Relaxed surfaces of Mg4Mn3NiO8 (C2/m)

Miller indices refer to the conventional cell with roughly a = 10.5 Å, b = 6.1 Å, c = 6.1 Å, beta = 125.1°. A slab's termination, or an adsorbate's site, needn't be the most stable one. Unless it was free, the lattice is the bulk crystal's, which may come from another functional.

A (11-1) slab (12 Mg, 9 Mn, 3 Ni and 24 O atoms, net moment 21 μB), relaxed in r2SCAN+U with the first 16 atoms held:
48
Lattice="6.0632 0 0 -0.0072 6.0852 0 0 0 25.1553" pbc="T T F"
Mn 1.522 1.546 11.509
Mn 4.554 1.546 11.509
O 3.052 3.118 11.509
Ni 1.519 4.588 11.509
Mg 4.55 4.588 11.509
O 3.047 6.051 11.458
O 6.048 6.059 11.509
O 6.054 3.126 11.56
O 1.488 4.563 13.633
O 4.581 4.567 13.617
Mg 0.011 0.033 13.658
Mn 3.043 0.033 13.658
O 1.498 1.583 13.698
O 4.59 1.588 13.682
Mg 0.008 3.075 13.658
Mg 3.039 3.075 13.658
O 0.009 3 7.149
O 3.023 0.061 7.226
Mn 1.511 4.576 7.186
Mn 4.537 4.586 7.166
O 0.013 0.056 7.266
Mg 1.523 1.529 7.272
Ni 4.545 1.531 7.294
O 3.02 3.013 7.266
O 1.55 1.508 9.336
Mn 0.005 3.073 9.348
Mg 0.008 0.005 9.367
Mg 3.037 0.007 9.351
O 4.516 1.503 9.352
Mg 3.033 3.075 9.366
O 1.55 4.616 9.381
O 4.52 4.611 9.388
O 0.03 0.097 15.79
O 3.033 0.103 15.847
Mg 1.523 1.566 15.805
Ni 4.564 1.565 15.812
O 0.023 3.023 15.773
O 3.027 3.026 15.79
Mn 1.521 4.6 15.818
Mn 4.562 4.597 15.809
Mg 0.01 0.065 17.878
Mg 3.05 0.058 17.905
O 1.554 1.545 17.934
Mg 3.055 3.068 17.878
O 4.538 1.541 17.957
Mn 0.022 3.081 17.996
O 1.558 4.64 17.988
O 4.536 4.636 17.99

A (010) slab (16 Mg, 12 Mn, 4 Ni and 32 O atoms, net moment 28 μB), relaxed in r2SCAN+U:
64
Lattice="6.0831 0 0 -0.0439 8.585 0 0 0 26.4648" pbc="T T F"
Mn 3.256 7.125 6.878
O 1.859 8.419 7.145
O 4.652 8.523 7.266
Mg 4.687 1.801 7.473
Mg 0.269 8.035 8.111
O 3.205 2.282 8.647
O 6.013 2.49 8.623
O 3.036 6.185 8.642
Ni 3.066 0.159 8.742
Mn 3.049 4.257 8.806
O 0.047 6.253 8.795
Mg -0.012 4.37 9.034
Mn 1.467 2.087 10.03
Mn 4.554 6.542 10.131
O 1.501 8.525 10.098
O 4.449 0.114 10.239
Mg 1.527 6.428 10.184
Mg 4.564 2.177 10.274
O 1.553 4.31 10.273
O 4.532 4.264 10.321
Mn 6.075 0 11.62
Mg 3.028 0.023 11.724
O 3.064 2.16 11.71
O 6.023 2.192 11.701
O 0.051 6.413 11.723
O 2.964 6.458 11.703
Ni -0.012 4.306 11.789
Mg 3.024 4.299 11.778
O 4.555 0.068 13.231
Mn 1.516 2.162 13.224
Mg 4.555 2.157 13.242
O 1.491 4.361 13.234
Mg 1.491 6.449 13.222
Mn 4.535 6.454 13.241
O 1.492 8.543 13.209
O 4.556 4.25 13.256
Mg 0.005 0.007 14.687
Ni 3.051 0.013 14.675
O 3.115 2.121 14.741
Mg 6.048 4.316 14.741
O 6.027 2.166 14.762
Mn 3.012 4.292 14.845
O 0 6.453 14.754
O 2.96 6.484 14.764
O 1.469 8.556 16.144
O 4.616 0.017 16.192
O 1.386 4.407 16.226
Mg 1.5 6.47 16.191
Mg 4.59 2.135 16.28
Mn 1.534 2.249 16.334
O 4.564 4.233 16.367
Mn 4.487 6.379 16.435
Mg 3.051 0.078 17.431
O 3.111 1.96 17.67
Ni 0.003 4.451 17.723
Mn -0.015 8.549 17.659
O 0.016 1.893 17.823
O 0.142 6.574 17.818
O 2.949 6.782 17.842
Mg 3.332 3.743 18.354
Mg 1.624 6.094 18.992
O 1.633 4.23 19.199
O 4.922 4.127 19.32
Mn 0.237 2.832 19.587

A (100) slab (12 Mg, 9 Mn, 3 Ni and 24 O atoms, net moment 21 μB), relaxed in r2SCAN+U with the first 16 atoms held:
48
Lattice="6.0724 0 0 0 6.0831 0 0 0 25.1298" pbc="T T F"
O 0 0.068 11.483
O 3.036 0.084 11.452
Mg 1.518 1.532 11.484
Mg 4.554 1.532 11.484
O 0 2.98 11.515
O 3.036 2.996 11.485
Mn 1.518 4.573 11.484
Mn 4.554 4.573 11.484
Mg 0 0 13.63
Mn 3.036 0 13.63
O 1.501 1.538 13.583
O 4.572 1.538 13.583
Ni 0 3.042 13.63
Mg 3.036 3.042 13.63
O 1.501 4.545 13.677
O 4.572 4.545 13.677
O 0 3.14 7.128
Mn 1.522 1.548 7.178
Mn 4.551 1.548 7.178
O 3.036 3.118 7.243
O 0 6.068 7.243
O 3.036 6.055 7.17
Mg 1.527 4.603 7.258
Mg 4.545 4.603 7.258
Mg 0 0.029 9.348
Ni 3.036 0.028 9.327
Mn 0 3.055 9.319
Mg 3.036 3.052 9.348
O 1.538 4.604 9.31
O 4.534 4.604 9.31
O 1.538 1.523 9.375
O 4.535 1.523 9.375
Mn 1.512 1.518 15.782
Mn 4.56 1.518 15.782
O 0 3.105 15.754
O 3.036 3.094 15.76
Mg 1.512 4.548 15.78
Mg 4.56 4.548 15.78
O 0 6.013 15.761
O 3.036 5.996 15.799
Mg 3.036 3.041 17.865
O 1.532 4.559 17.894
O 4.54 4.559 17.894
Mg 0 6.053 17.865
Ni 3.036 6.056 17.861
O 1.536 1.485 17.961
O 4.536 1.485 17.961
Mn 0 3.023 17.957

A (021) slab (16 Mg, 12 Mn, 4 Ni and 32 O atoms, net moment 28 μB), relaxed in r2SCAN+U with the first 28 atoms held:
64
Lattice="6.0852 0 0 -3.0154 10.0539 0 0 0 24.7481" pbc="T T F"
Mn 1.548 4.118 10.424
Mg 4.59 4.118 10.424
Mg 0.04 9.145 10.424
Mg 3.082 9.145 10.424
O -1.517 7.795 11.035
O -0.026 2.762 11.065
O 3.126 2.782 11.112
O 1.589 7.817 11.097
Mn 1.544 1.378 11.72
Ni 4.587 1.378 11.72
Mn 0.036 6.405 11.72
Mg 3.079 6.405 11.72
O 4.569 4.992 12.343
O 3.032 10.027 12.328
O 1.589 5.014 12.405
O 0.099 10.047 12.375
Mg 0.033 3.664 13.016
Mg 3.075 3.664 13.016
Mn -1.475 8.691 13.016
Mg 1.568 8.691 13.016
O 4.561 2.313 13.627
O 1.581 2.336 13.688
O 3.036 7.335 13.657
O 0.103 7.355 13.704
Mn 0.029 0.923 14.312
Mg 3.072 0.923 14.312
Mn -1.479 5.95 14.312
Ni 1.564 5.95 14.312
O 1.563 5.493 7.234
O -0.004 0.579 7.337
Mn 1.636 9.486 7.813
Mg 0.17 4.364 7.916
Mg 2.945 4.389 7.963
Mg -1.619 9.452 7.953
O 4.599 3.327 8.415
O 0.017 8.419 8.422
O 1.555 3.056 8.575
O 3.146 8.151 8.598
Mn 1.511 6.818 8.758
Mg 0.018 1.747 8.964
Mn 3.115 1.818 9.172
Ni -1.53 6.884 9.235
O -0.088 5.491 9.658
O 1.544 0.391 9.764
O 4.587 0.471 9.803
O 3.148 5.458 9.778
O 0.135 4.553 15.038
O 2.992 4.582 14.959
O 1.591 9.545 14.975
O -1.456 9.61 15.005
Mg 1.571 3.162 15.519
Mg 3.071 8.187 15.499
Mg 0.066 8.345 15.797
Mn 4.599 3.287 15.905
O 3.03 1.915 16.126
O -1.49 7.037 16.175
O 1.573 6.812 16.299
O 0.108 1.757 16.372
Ni 1.708 0.584 16.808
Mg -0.084 5.732 16.766
Mn 3.154 5.68 16.942
Mn 4.549 0.651 16.961
O 0.094 9.522 17.433
O 4.622 4.579 17.482
